Relaxed crystal structures

NaAsF6 (R3), relaxed in r2SCAN:
{"group": "R3", "cell": {"a": 5.223, "c": 15.368}, "sites": [["As", "3a", 0, 0, 0], ["Na", "3a", 0, 0, 0.1968], ["F", "9b", 0.278, 0.2633, 0.9337], ["F", "9b", 0.7239, 0.7386, 0.0664]]}

NaAsF6 (C2), relaxed in r2SCAN:
{"group": "C2", "cell": {"a": 4.98, "b": 9.133, "c": 5.418, "beta": 113.01}, "sites": [["As", "2a", 0, 0, 0], ["Na", "2b", 0, 0.7985, 0.5], ["F", "4c", 0.2272, 0.1345, 0.2012], ["F", "4c", 0.2245, 0.8649, 0.207], ["F", "4c", 0.8007, -0.0032, 0.201]]}
